Relaxed point defects in Cu2HgSiS4 (Pmn21)

Each is one defect in a periodic cell, named by the atoms that it adds and removes. Nearby atoms may have rearranged, and its site needn't be the most stable one. Unless it was free, the lattice is the bulk crystal's, which may come from another functional.

Fe in place of one Cu atom (Cu15FeHg8S32Si8, charge -1, atomic moments summing to 2.2 μB), loosely relaxed in r2SCAN:
64
Lattice="7.6095 6.4474 -6.2665 7.6095 -6.4474 -6.2665 -7.6095 6.4474 -6.2665" pbc="T T T"
Cu 5.689 5.323 -15.685
Si 3.795 8.464 -15.634
S 3.799 4.118 -15.145
S 5.456 7.44 -14.793
S 7.606 4.612 -14.653
Hg 3.824 4.202 -12.558
Fe 1.885 1.105 -12.503
Cu 5.736 1.135 -12.546
Cu 9.502 1.132 -12.543
Cu 13.342 1.122 -12.538
Si 0.006 4.429 -12.519
Si 7.611 4.415 -12.515
Cu 1.887 7.567 -12.54
Cu 5.731 7.577 -12.527
S 0.001 2.336 -12.024
S 7.614 2.335 -12.019
S -0.003 8.761 -11.989
S 1.679 5.433 -11.68
S 5.943 5.437 -11.681
S 3.817 1.808 -11.512
S 11.421 1.818 -11.503
S 3.804 8.285 -11.515
Cu 1.914 -1.105 -9.404
Cu 5.683 -1.12 -9.41
Cu 9.522 -1.124 -9.41
Si 3.791 2.029 -9.359
Hg 7.598 2.241 -9.437
Hg -0.065 2.284 -9.421
Cu -1.924 5.322 -9.408
Cu 1.929 5.329 -9.407
Cu 5.699 5.341 -9.409
Si -3.805 8.497 -9.398
Si 3.804 8.499 -9.384
Hg 0.002 8.708 -9.434
S 3.797 -2.322 -8.866
S -3.803 4.107 -8.867
S 3.812 4.121 -8.879
S -2.118 7.478 -8.565
S 2.116 7.478 -8.557
S 5.497 7.484 -8.558
S 2.109 1.025 -8.549
S 5.477 1.012 -8.547
S 9.719 1.015 -8.544
S 7.603 -1.839 -8.389
S 7.609 4.624 -8.369
S 0.004 4.669 -8.358
Hg 3.803 -2.244 -6.292
Cu 1.882 1.127 -6.281
Cu 5.724 1.114 -6.274
Hg -3.808 4.189 -6.31
Hg 3.778 4.19 -6.32
Si -0.004 4.432 -6.24
Si 7.584 4.395 -6.248
S 0 2.342 -5.743
S 1.681 -1.016 -5.422
S 5.928 -1.028 -5.414
S -5.932 5.404 -5.414
S -1.7 5.431 -5.415
S 1.691 5.435 -5.414
S 5.899 5.415 -5.425
S 3.804 1.834 -5.262
Cu 1.926 -1.139 -3.15
Hg 0.01 2.258 -3.191
S 2.115 1.012 -2.297

Fe in place of one Cu atom (Cu15FeHg8S32Si8, charge -3), loosely relaxed in r2SCAN:
64
Lattice="7.6095 6.4474 -6.2665 7.6095 -6.4474 -6.2665 -7.6095 6.4474 -6.2665" pbc="T T T"
Cu 5.697 5.322 -15.635
S 3.841 4.139 -15.095
S 5.489 7.462 -14.847
S 7.611 4.533 -14.594
Cu 2.04 7.535 -12.667
Fe 1.886 0.538 -12.642
Cu 9.48 1.078 -12.591
Cu 13.357 1.099 -12.592
Cu 5.645 7.603 -12.57
Cu 5.69 1.121 -12.532
Hg 3.842 3.971 -12.511
Si 7.572 4.277 -12.49
Si -0.093 11.057 -12.187
S 0.141 2.23 -12.143
S 0.051 8.905 -12.054
S 7.601 2.245 -11.982
S 1.742 5.423 -11.77
S 5.878 5.416 -11.783
S 3.619 1.632 -11.582
S 11.423 1.78 -11.591
S 3.798 8.508 -11.593
S 1.074 -0.6 -10.919
Hg 0.011 2.042 -9.575
Cu 5.795 -1.145 -9.481
Cu 9.572 -1.075 -9.467
Cu 5.602 5.225 -9.533
Cu 1.889 5.279 -9.485
Si 3.856 8.433 -9.48
Hg 0.109 8.681 -9.506
Si 3.782 1.872 -9.386
Si 11.387 2.001 -9.432
Cu -1.872 5.281 -9.443
Si -3.646 8.536 -9.396
Hg 7.295 3.183 -9.193
Cu 2.124 -1.239 -9.073
S -3.755 4.047 -8.97
S 3.759 4.002 -8.984
S 3.964 -2.415 -8.803
S 9.663 1.068 -8.674
S 5.54 7.368 -8.658
S 5.489 0.934 -8.612
S 2.167 7.413 -8.619
S -1.983 7.458 -8.588
S 7.684 -1.912 -8.464
S 2.117 1.004 -8.398
S 0.025 4.48 -8.436
S 8.151 5.637 -7.645
Hg 3.731 4.062 -6.46
Si 7.696 -2.103 -6.337
Cu 5.828 1.1 -6.343
Si 0.03 4.369 -6.287
Hg -4.141 4.934 -6.342
Hg 3.786 -2.287 -6.243
Cu 1.904 1.117 -6.141
S -0.016 2.286 -5.741
S 5.998 -1.093 -5.487
S -1.578 5.403 -5.457
S 1.749 5.355 -5.493
S 1.65 -1.083 -5.393
S 5.608 5.379 -5.393
S 3.906 1.771 -5.248
Cu 1.819 -1.468 -3.175
Hg 0.162 2.135 -3.183
S 2.318 1.069 -2.302

Fe in place of one Cu atom (Cu15FeHg8S32Si8, charge -2, atomic moments summing to 1.5 μB), loosely relaxed in r2SCAN:
64
Lattice="7.6095 6.4474 -6.2665 7.6095 -6.4474 -6.2665 -7.6095 6.4474 -6.2665" pbc="T T T"
Cu 5.772 5.4 -15.693
Si 3.821 8.522 -15.653
S 3.894 4.176 -15.246
S 5.49 7.504 -14.811
S 7.638 4.612 -14.654
Hg 3.09 3.706 -12.736
Cu 5.853 1.146 -12.573
Cu 9.536 1.108 -12.55
Cu 13.35 1.167 -12.593
Cu 1.925 7.652 -12.588
Fe 1.936 1.319 -12.468
Si 7.548 4.433 -12.506
Si -0.064 4.506 -12.472
Cu 5.713 7.474 -12.518
Si -0.017 10.95 -12.513
S 7.679 2.347 -12.006
S -0.029 2.402 -12.005
S 0.042 8.863 -11.978
S 5.785 5.306 -11.788
S 1.601 -0.859 -11.667
S 1.53 5.614 -11.625
S 11.436 1.859 -11.527
S 3.834 8.31 -11.518
S 3.958 1.413 -11.36
Cu 5.706 5.325 -9.51
Cu 1.927 -1.082 -9.41
Cu 5.731 -1.103 -9.376
Cu 9.554 -1.127 -9.4
Hg 0.051 2.22 -9.431
Hg 7.604 2.252 -9.446
Cu -1.92 5.336 -9.389
Cu 1.929 5.315 -9.404
Si 3.836 8.491 -9.402
Si -3.774 8.551 -9.41
Hg 0.037 8.714 -9.432
Si 3.855 1.964 -9.345
S 3.815 4.077 -8.971
S 3.82 -2.316 -8.88
S -3.811 4.139 -8.877
S 9.748 1.041 -8.578
S -2.087 7.504 -8.567
S 2.151 7.472 -8.555
S 5.536 7.477 -8.597
S 2.161 1.009 -8.473
S 5.545 1.022 -8.457
S 7.627 -1.831 -8.354
S 0.008 4.623 -8.36
S 7.6 4.652 -8.38
Hg 3.829 4.209 -6.389
Hg 3.719 -2.23 -6.326
Cu 1.88 1.125 -6.227
Cu 5.774 1.189 -6.208
Hg -3.829 4.338 -6.237
Si 0.034 4.41 -6.233
S -0.014 2.311 -5.737
S 1.648 -1.012 -5.401
S 5.813 -0.994 -5.414
S -1.591 5.44 -5.382
S 1.72 5.412 -5.419
S 5.906 5.493 -5.44
S 3.811 1.822 -5.246
Hg 0.07 2.27 -3.198
Cu 1.919 -1.081 -3.129
S 2.148 1.064 -2.264

Fe in place of one Cu atom (Cu15FeHg8S32Si8, atomic moments summing to 2.8 μB), relaxed in r2SCAN:
64
Lattice="7.6095 6.4474 -6.2665 7.6095 -6.4474 -6.2665 -7.6095 6.4474 -6.2665" pbc="T T T"
Cu 5.699 5.331 -15.683
Si 3.798 8.491 -15.645
S 3.803 4.136 -15.132
S 5.486 7.469 -14.819
S 7.607 4.601 -14.642
Hg 3.807 4.172 -12.578
Cu 1.89 7.563 -12.551
Fe 1.883 1.108 -12.489
Cu 5.741 1.127 -12.543
Cu 9.503 1.122 -12.547
Cu 13.339 1.117 -12.539
Si -0.003 4.427 -12.509
Si 7.606 4.406 -12.505
Cu 5.718 7.569 -12.543
S -0.009 2.334 -11.978
S 7.618 2.323 -11.987
S -0.003 8.751 -11.987
S 1.694 5.427 -11.685
S 5.911 5.423 -11.69
S 3.823 1.83 -11.514
S 11.418 1.845 -11.515
S 3.802 8.294 -11.512
Cu 1.912 -1.115 -9.406
Cu 5.697 -1.115 -9.41
Cu 9.517 -1.118 -9.411
Si 3.801 2.051 -9.363
Hg -0.034 2.281 -9.426
Hg 7.605 2.265 -9.443
Cu -1.921 5.334 -9.407
Cu 1.914 5.337 -9.408
Cu 5.694 5.341 -9.413
Si -3.798 8.505 -9.385
Si 3.801 8.499 -9.377
Hg -0.004 8.714 -9.445
S 3.804 -2.315 -8.856
S -3.807 4.124 -8.858
S 3.805 4.134 -8.858
S 2.101 1.033 -8.561
S 5.497 1.031 -8.554
S 9.709 1.031 -8.561
S -2.111 7.482 -8.555
S 2.105 7.483 -8.558
S 5.497 7.483 -8.556
S 7.605 -1.853 -8.38
S -0.002 4.619 -8.374
S 7.604 4.601 -8.379
Hg 3.796 -2.263 -6.312
Cu 1.883 1.119 -6.285
Cu 5.716 1.116 -6.277
Hg -3.8 4.183 -6.308
Hg 3.79 4.181 -6.315
Si -0.001 4.409 -6.24
Si 7.586 4.383 -6.247
S -0.003 2.323 -5.732
S 1.692 -1.024 -5.424
S 5.902 -1.028 -5.419
S -5.93 5.399 -5.415
S -1.693 5.424 -5.419
S 1.694 5.425 -5.421
S 5.901 5.415 -5.427
S 3.797 1.845 -5.251
Hg 0.01 2.249 -3.191
Cu 1.914 -1.121 -3.148
S 2.117 1.023 -2.291

Fe in place of one Cu atom (Cu15FeHg8S32Si8, charge +2, atomic moments summing to 4.6 μB), relaxed in r2SCAN:
64
Lattice="7.6095 6.4474 -6.2665 7.6095 -6.4474 -6.2665 -7.6095 6.4474 -6.2665" pbc="T T T"
Cu 5.69 5.325 -15.675
S 3.804 4.13 -15.127
S 5.482 7.47 -14.824
S 7.606 4.607 -14.647
Cu 5.715 1.143 -12.561
Hg 3.831 4.274 -12.599
Fe 1.866 1.083 -12.503
Cu 9.498 1.133 -12.545
Cu 13.334 1.098 -12.525
Si 0.001 4.435 -12.521
Si 7.608 4.399 -12.507
Cu 1.879 7.571 -12.546
Cu 5.715 7.58 -12.545
S -0.025 2.335 -11.966
S 7.605 2.318 -11.991
S -0.004 8.756 -11.982
S 1.702 5.424 -11.687
S 5.918 5.434 -11.682
S 3.808 1.869 -11.524
S 11.418 1.855 -11.526
S 3.791 8.285 -11.511
Hg 7.623 2.263 -9.457
Cu 1.932 -1.131 -9.392
Cu 5.698 -1.112 -9.408
Cu 9.53 -1.111 -9.413
Si 3.804 2.042 -9.359
Si 11.402 2.052 -9.392
Hg -0.022 2.24 -9.364
Cu -1.914 5.318 -9.413
Cu 1.917 5.331 -9.402
Cu 5.681 5.325 -9.405
Si -3.78 8.498 -9.384
Si 3.793 8.493 -9.371
Hg 0.015 8.713 -9.437
S -3.815 4.139 -8.864
S 3.8 4.124 -8.859
S 3.818 -2.321 -8.848
S 2.109 1.02 -8.552
S 5.508 1.032 -8.561
S 9.715 1.031 -8.56
S -2.098 7.472 -8.565
S 2.1 7.474 -8.555
S 5.487 7.466 -8.543
S 7.617 -1.84 -8.39
S 0.001 4.602 -8.388
S 7.593 4.6 -8.382
Hg 3.778 -2.256 -6.307
Cu 1.879 1.128 -6.268
Cu 5.717 1.116 -6.28
Hg -3.675 4.122 -6.337
Hg 3.774 4.181 -6.308
Si 0.009 4.417 -6.24
Si 7.575 4.382 -6.249
S -0.002 2.324 -5.724
S 1.686 -1.015 -5.415
S 5.91 -1.03 -5.429
S -5.892 5.341 -5.418
S -1.683 5.446 -5.422
S 1.702 5.434 -5.428
S 5.897 5.406 -5.423
S 3.802 1.838 -5.247
Hg -0.107 2.29 -3.203
Cu 1.895 -1.112 -3.131
S 2.085 1.055 -2.305

Nb in place of one Cu atom (Cu15Hg8NbS32Si8, charge +4), relaxed in r2SCAN:
64
Lattice="7.6095 6.4474 -6.2665 7.6095 -6.4474 -6.2665 -7.6095 6.4474 -6.2665" pbc="T T T"
Cu 5.683 5.302 -15.692
S 3.791 4.13 -15.155
S 5.441 7.432 -14.825
S 7.594 4.616 -14.656
Hg 3.842 4.471 -12.673
Cu 5.744 1.165 -12.591
Cu 5.714 7.615 -12.551
Cu 13.348 1.052 -12.484
Cu 9.513 1.168 -12.547
Si 7.604 4.419 -12.519
Cu 1.86 7.56 -12.542
Nb 1.895 1.06 -12.433
S 7.612 2.333 -11.993
S -0.036 8.711 -11.992
S -0.043 2.32 -11.941
S 1.7 5.41 -11.677
S 5.922 5.459 -11.678
S 3.887 1.892 -11.512
S 11.436 1.873 -11.537
S 3.763 8.242 -11.49
Hg 7.658 2.268 -9.469
Cu 1.929 -1.141 -9.394
Cu 5.724 -1.135 -9.399
Cu 9.546 -1.069 -9.438
Si 11.389 2.057 -9.402
Cu -1.906 5.308 -9.417
Cu 1.929 5.336 -9.399
Cu 5.676 5.337 -9.421
Si -3.723 8.519 -9.391
Si 3.764 8.493 -9.351
Hg 0.035 8.732 -9.448
Si 3.831 2.052 -9.278
Hg -0.081 2.224 -9.154
S 3.825 -2.314 -8.866
S -3.814 4.145 -8.861
S 3.81 4.132 -8.868
S 2.113 1.012 -8.569
S 5.538 1.016 -8.571
S 9.711 1.041 -8.558
S -2.085 7.458 -8.574
S 2.079 7.468 -8.55
S 5.456 7.452 -8.513
S 7.663 -1.832 -8.406
S 0.016 4.616 -8.398
S 7.573 4.596 -8.39
Hg -3.401 3.946 -6.402
Hg 3.733 -2.252 -6.333
Si 7.605 -1.958 -6.285
Cu 1.885 1.118 -6.271
Cu 5.686 1.067 -6.3
Hg 3.718 4.164 -6.316
Si 7.489 4.313 -6.287
Si 0.044 4.453 -6.248
S 0.025 2.35 -5.736
S 5.902 -1.051 -5.428
S 1.682 -1.003 -5.407
S -5.934 5.288 -5.405
S 5.867 5.369 -5.423
S -1.655 5.472 -5.407
S 1.723 5.47 -5.435
S 3.799 1.818 -5.23
Hg -0.36 2.397 -3.283
Cu 1.887 -1.124 -3.126
S 2.089 1.026 -2.235

Nb in place of one Cu atom (Cu15Hg8NbS32Si8, charge +2, atomic moments summing to 1.7 μB), loosely relaxed in r2SCAN:
64
Lattice="7.6095 6.4474 -6.2665 7.6095 -6.4474 -6.2665 -7.6095 6.4474 -6.2665" pbc="T T T"
Cu 5.704 5.318 -15.678
S 3.805 4.141 -15.151
S 5.459 7.449 -14.809
S 7.608 4.61 -14.643
Cu 5.762 1.136 -12.586
Hg 3.848 4.341 -12.641
Cu 1.873 7.557 -12.551
Cu 9.509 1.138 -12.546
Cu 13.329 1.057 -12.508
Si 7.615 4.404 -12.512
Cu 5.714 7.577 -12.53
Nb 1.833 1.065 -12.448
S 7.622 2.321 -11.993
S -0.023 8.709 -11.987
S -0.141 2.39 -11.895
S 1.7 5.416 -11.685
S 5.928 5.43 -11.672
S 3.925 1.916 -11.502
S 11.422 1.853 -11.524
S 3.777 8.25 -11.492
Hg 7.629 2.26 -9.463
Cu 1.925 -1.13 -9.394
Cu 5.716 -1.121 -9.399
Cu 9.54 -1.093 -9.425
Si 11.397 2.048 -9.389
Cu -1.924 5.333 -9.418
Cu 1.914 5.339 -9.41
Cu 5.692 5.329 -9.406
Si -3.773 8.521 -9.408
Si 3.78 8.497 -9.356
Hg 0.011 8.728 -9.443
Si 3.828 2.066 -9.308
Hg -0.074 2.264 -9.238
S 3.823 -2.314 -8.858
S -3.812 4.133 -8.864
S 3.803 4.144 -8.858
S 2.105 1.026 -8.589
S 5.516 1.028 -8.552
S 9.71 1.037 -8.561
S -2.113 7.479 -8.579
S 2.091 7.476 -8.552
S 5.471 7.457 -8.53
S 7.641 -1.831 -8.385
S 0.001 4.636 -8.384
S 7.594 4.59 -8.381
Hg -3.504 4.009 -6.379
Hg 3.772 -2.263 -6.321
Si 7.586 -1.952 -6.258
Cu 1.871 1.11 -6.297
Cu 5.687 1.121 -6.284
Hg 3.772 4.188 -6.315
Si 7.555 4.318 -6.266
Si 0.032 4.437 -6.245
S 0.006 2.339 -5.745
S 1.693 -1.018 -5.419
S 5.886 -1.006 -5.424
S -5.881 5.219 -5.401
S 1.718 5.444 -5.425
S 5.909 5.377 -5.418
S -1.661 5.454 -5.404
S 3.778 1.846 -5.26
Hg -0.23 2.345 -3.251
Cu 1.898 -1.132 -3.143
S 2.067 1.051 -2.376

Nb in place of one Cu atom (Cu15Hg8NbS32Si8, atomic moments summing to 1.6 μB), loosely relaxed in r2SCAN:
64
Lattice="7.6095 6.4474 -6.2665 7.6095 -6.4474 -6.2665 -7.6095 6.4474 -6.2665" pbc="T T T"
Cu 5.838 5.421 -15.712
Si 3.825 8.533 -15.648
S 3.922 4.252 -15.384
S 5.511 7.506 -14.815
S 7.644 4.589 -14.65
Hg 3.117 3.766 -12.79
Cu 5.795 1.173 -12.599
Cu 13.346 1.171 -12.568
Cu 1.933 7.682 -12.591
Cu 9.519 1.125 -12.527
Nb 1.908 1.278 -12.507
Si 7.524 4.416 -12.507
Cu 5.721 7.46 -12.521
Si -0.058 4.624 -12.435
S 7.64 2.319 -11.994
S 0.011 8.809 -11.985
S -0.13 2.489 -11.896
S 5.76 5.292 -11.794
S 1.498 5.699 -11.555
S 11.427 1.874 -11.516
S 3.837 8.308 -11.513
S 4 1.26 -11.244
Hg 7.622 2.302 -9.469
Cu 5.703 5.297 -9.52
Cu 1.959 -1.153 -9.367
Cu 5.794 -1.103 -9.4
Cu 9.57 -1.072 -9.393
Cu 1.947 5.347 -9.36
Cu -1.914 5.393 -9.385
Si 3.813 8.507 -9.377
Hg 0.033 8.704 -9.449
Si 3.869 1.96 -9.266
Hg 0.041 2.242 -9.284
S 3.881 -2.31 -8.866
S 3.813 4.077 -8.924
S -3.79 4.166 -8.839
S 9.736 1.076 -8.574
S 5.494 7.442 -8.577
S -2.115 7.547 -8.584
S 2.121 0.984 -8.481
S 5.599 1.023 -8.451
S 2.135 7.502 -8.532
S 0.009 4.62 -8.386
S 7.609 4.643 -8.406
S 7.68 -1.784 -8.323
Hg 3.718 -2.224 -6.325
Hg -3.652 4.164 -6.294
Hg 3.839 4.185 -6.348
Si 0.061 4.385 -6.254
Si 7.574 4.414 -6.281
Cu 1.847 1.084 -6.234
Cu 5.752 1.177 -6.217
S -0.002 2.303 -5.715
S 5.925 5.484 -5.474
S 1.634 -1.045 -5.41
S 5.769 -0.976 -5.404
S -5.912 5.332 -5.402
S -1.596 5.411 -5.419
S 1.739 5.413 -5.441
S 3.786 1.833 -5.316
Cu 1.931 -1.113 -3.156
Si 3.864 2.194 -3.213
Hg -0.183 2.405 -3.2
S 2.126 1.089 -2.435

Nb in place of one Cu atom (Cu15Hg8NbS32Si8, charge -2), loosely relaxed in r2SCAN:
64
Lattice="7.6095 6.4474 -6.2665 7.6095 -6.4474 -6.2665 -7.6095 6.4474 -6.2665" pbc="T T T"
Cu 5.629 5.26 -15.635
Si 3.808 8.384 -15.618
S 3.753 4.077 -15.104
S 5.5 7.402 -14.769
S 7.58 4.595 -14.674
Nb 1.428 0.888 -12.977
Cu 5.579 1.243 -12.594
Si 7.613 4.306 -12.566
Cu 1.907 7.571 -12.628
Cu 9.484 1.122 -12.535
Cu 13.388 1.068 -12.49
Hg 3.927 4.179 -12.518
Cu 5.751 7.574 -12.483
Si 0.038 10.941 -12.454
S -0.033 8.808 -12.222
S 7.571 2.271 -12.089
S -0.135 2.505 -11.946
S 3.49 1.765 -11.69
S 5.998 5.423 -11.674
S 1.694 5.456 -11.709
S 1.746 -1.103 -11.456
S 11.435 1.805 -11.505
S 3.774 8.249 -11.497
Hg 0.147 8.756 -9.676
Cu 5.618 -1.162 -9.508
Si 3.645 1.939 -9.451
Si -3.566 8.509 -9.461
Cu 9.529 -1.103 -9.45
Hg -0.097 2.251 -9.358
Cu 5.875 5.183 -9.381
Cu -1.882 5.347 -9.404
Cu 1.912 5.325 -9.424
Hg 7.362 2.855 -9.262
Si 3.767 8.388 -9.339
Cu 1.97 -1.178 -9.22
S 3.787 4.06 -9.017
S 3.838 -2.422 -8.829
S -3.722 4.027 -8.846
S 5.279 0.919 -8.672
S -1.856 7.554 -8.651
S 9.711 1.024 -8.62
S 2.03 7.459 -8.563
S 1.966 1.027 -8.507
S 5.331 7.311 -8.507
S 7.551 -1.587 -8.389
S 0.014 4.609 -8.355
S 7.936 5.505 -8.033
Hg 3.806 4.234 -6.48
Cu 5.645 1.182 -6.431
Hg 3.855 -2.294 -6.29
Si 7.563 -1.833 -6.318
Hg -3.671 4.091 -6.306
Cu 1.808 1.153 -6.191
Si -0.001 4.394 -6.22
S -0.046 2.377 -5.553
S 1.701 -1.077 -5.506
S -1.699 5.497 -5.477
S 5.873 -0.906 -5.417
S 1.717 5.41 -5.448
S 5.871 5.381 -5.357
S 3.809 1.932 -5.327
Cu 1.965 -1.505 -3.319
Hg 0.227 2.186 -2.771
S 2.673 0.672 -2.458

Nb in place of one Cu atom (Cu15Hg8NbS32Si8, charge -4), loosely relaxed in r2SCAN:
64
Lattice="7.6095 6.4474 -6.2665 7.6095 -6.4474 -6.2665 -7.6095 6.4474 -6.2665" pbc="T T T"
Cu 5.795 5.281 -15.632
S 3.934 4.156 -15.067
S 5.567 7.44 -14.89
S 7.719 4.627 -14.58
Cu 9.441 1.074 -12.665
Cu 2.003 7.607 -12.684
Cu 13.399 1.13 -12.582
Cu 5.775 7.566 -12.628
Cu 5.714 1.066 -12.487
Si 7.647 4.323 -12.525
Si 0.023 4.494 -12.51
Hg 3.859 4.199 -12.437
S 0.149 8.947 -12.283
Si 0.035 11.036 -12.285
S 7.566 2.246 -12.079
S 0.036 2.407 -12.071
S 11.402 1.678 -11.653
S 1.672 5.531 -11.693
S 6.058 5.481 -11.695
S 3.65 1.754 -11.525
S 3.88 8.258 -11.546
S 1.336 -0.7 -11.077
Hg 0.047 2.159 -9.553
Cu 9.674 -1.151 -9.453
Si 11.431 1.886 -9.509
Cu 5.685 5.209 -9.496
Hg -0.836 8.598 -9.538
Cu 5.771 -1.185 -9.441
Cu -1.837 5.321 -9.395
Cu 1.926 5.401 -9.419
Si 3.745 8.42 -9.405
Si -3.577 8.536 -9.419
Si 3.778 1.943 -9.348
Hg 7.393 3.053 -9.292
Cu 9.47 4.765 -9.293
S -3.681 3.921 -9.09
Cu 2.144 -1.181 -9.042
S 3.797 4.076 -8.947
S 3.957 -2.421 -8.797
S 9.734 0.988 -8.689
S 1.989 7.563 -8.68
S 5.481 0.97 -8.635
S 5.446 7.365 -8.594
S 7.698 -1.731 -8.364
S 2.101 1.058 -8.4
S 0.06 4.551 -8.411
S -2.952 6.889 -8.112
S 8.086 5.675 -7.826
Nb -5.141 6.655 -6.803
Cu 5.85 1.236 -6.378
Hg 3.856 4.086 -6.386
Si 0.088 4.39 -6.265
Hg -4.028 4.188 -6.223
Hg 3.863 -2.286 -6.148
Cu 1.914 1.043 -6.108
S 0.037 2.31 -5.747
S 1.815 5.357 -5.488
S 5.961 -0.913 -5.428
S -1.527 5.372 -5.397
S 5.779 5.411 -5.389
S 1.709 -1.124 -5.321
S 3.91 1.77 -5.314
Hg -0.332 2.431 -3.205
S 2 1.525 -2.623

Nb in place of one Cu atom (Cu15Hg8NbS32Si8, charge -3, atomic moments summing to 0.8 μB), loosely relaxed in r2SCAN:
64
Lattice="7.6095 6.4474 -6.2665 7.6095 -6.4474 -6.2665 -7.6095 6.4474 -6.2665" pbc="T T T"
Cu 5.6 5.239 -15.55
Si 3.796 8.383 -15.635
S 3.744 4.041 -14.971
S 5.473 7.406 -14.748
S 7.598 4.59 -14.638
Nb 1.347 0.853 -12.924
Cu 1.868 7.656 -12.655
Cu 5.662 1.205 -12.587
Cu 9.456 1.089 -12.515
Cu 13.426 1.106 -12.471
Si 7.627 4.358 -12.52
Cu 5.755 7.624 -12.484
Hg 3.816 4.072 -12.421
Si -0.027 10.948 -12.368
S -0.088 8.827 -12.208
S 7.585 2.308 -12.048
S -0.125 2.567 -11.923
S 3.542 1.342 -11.677
S 6.079 5.503 -11.668
S 1.526 5.605 -11.702
S 13.57 -0.955 -11.488
S 11.43 1.783 -11.519
S 3.755 8.233 -11.487
S 3.744 4.036 -9.781
Hg 0.157 8.761 -9.669
Si 3.631 1.882 -9.564
Cu 5.602 -1.13 -9.497
Cu 9.535 -1.126 -9.421
Cu 5.784 5.169 -9.358
Cu -1.856 5.344 -9.385
Cu 1.876 5.325 -9.416
Si -3.569 8.467 -9.393
Hg -0.099 2.214 -9.316
Hg 7.308 2.846 -9.263
Si 3.755 8.387 -9.334
Cu 1.958 -1.146 -9.219
S -3.727 4.019 -8.878
S 3.826 -2.42 -8.815
S 5.244 0.948 -8.628
S 9.696 1.033 -8.632
S -1.817 7.541 -8.623
S 1.99 1.053 -8.473
S 5.314 7.312 -8.49
S 2.024 7.449 -8.545
S 7.52 -1.606 -8.4
S 0.021 4.575 -8.32
S 7.846 5.421 -8.001
Hg 3.969 4.209 -6.965
Cu 5.558 1.229 -6.381
Hg 3.809 -2.301 -6.27
Si 7.491 -1.753 -6.321
Hg -3.62 4.087 -6.328
Si 0.056 4.404 -6.157
Cu 1.826 1.174 -6.131
S 1.737 -1.059 -5.453
S -0.036 2.376 -5.516
S -1.682 5.46 -5.461
S 5.78 -0.901 -5.411
S 1.718 5.408 -5.4
S 3.774 1.935 -5.182
S -5.85 5.245 -5.201
Cu 1.925 -1.467 -3.256
Hg 0.245 2.147 -2.734
S 2.759 0.591 -2.277

Nb in place of one Cu atom (Cu15Hg8NbS32Si8, charge -1, atomic moments summing to 0.8 μB), loosely relaxed in r2SCAN:
64
Lattice="7.6095 6.4474 -6.2665 7.6095 -6.4474 -6.2665 -7.6095 6.4474 -6.2665" pbc="T T T"
Cu 5.629 5.273 -15.646
Si 3.798 8.394 -15.629
S 3.749 4.092 -15.115
S 5.489 7.407 -14.776
S 7.573 4.603 -14.672
Nb 1.446 0.924 -12.998
Cu 5.639 1.21 -12.595
Hg 3.852 4.181 -12.561
Si 7.595 4.302 -12.564
Cu 1.905 7.572 -12.638
Cu 9.489 1.118 -12.548
Cu 13.371 1.084 -12.496
Cu 5.747 7.553 -12.479
Si 0.015 10.938 -12.446
S -0.023 8.823 -12.223
S 7.589 2.269 -12.068
S -0.144 2.497 -11.935
S 5.931 5.381 -11.697
S 1.689 5.458 -11.709
S 3.583 1.754 -11.629
S 11.425 1.822 -11.518
S 3.769 8.252 -11.503
Hg 0.171 8.781 -9.676
Cu 5.623 -1.165 -9.497
Cu 9.511 -1.088 -9.451
Si -3.535 8.522 -9.463
Si 3.677 1.953 -9.415
Cu 5.859 5.189 -9.384
Cu 1.909 5.322 -9.422
Cu -1.87 5.353 -9.405
Hg -0.086 2.229 -9.323
Hg 7.345 2.868 -9.29
Si 3.764 8.4 -9.346
Cu 1.958 -1.155 -9.234
S 3.788 4.069 -8.99
S -3.722 4.037 -8.858
S 3.823 -2.407 -8.83
S 5.322 0.929 -8.666
S -1.827 7.563 -8.652
S 9.691 1.04 -8.635
S 2.03 7.459 -8.573
S 1.994 1.031 -8.493
S 5.341 7.328 -8.519
S 7.553 -1.635 -8.393
S 0.014 4.59 -8.357
S 7.91 5.473 -8.043
Hg 3.777 4.232 -6.463
Cu 5.648 1.181 -6.427
Hg 3.831 -2.282 -6.297
Si 7.553 -1.843 -6.316
Hg -3.632 4.07 -6.327
Cu 1.804 1.151 -6.18
Si 0 4.378 -6.216
S 1.675 -1.07 -5.484
S -0.049 2.359 -5.545
S -1.695 5.478 -5.467
S 5.865 -0.909 -5.42
S 1.71 5.411 -5.448
S 5.861 5.394 -5.366
S 3.811 1.927 -5.315
S -5.876 5.359 -5.208
Cu 1.951 -1.515 -3.31
Hg 0.225 2.161 -2.79
S 2.739 0.655 -2.423
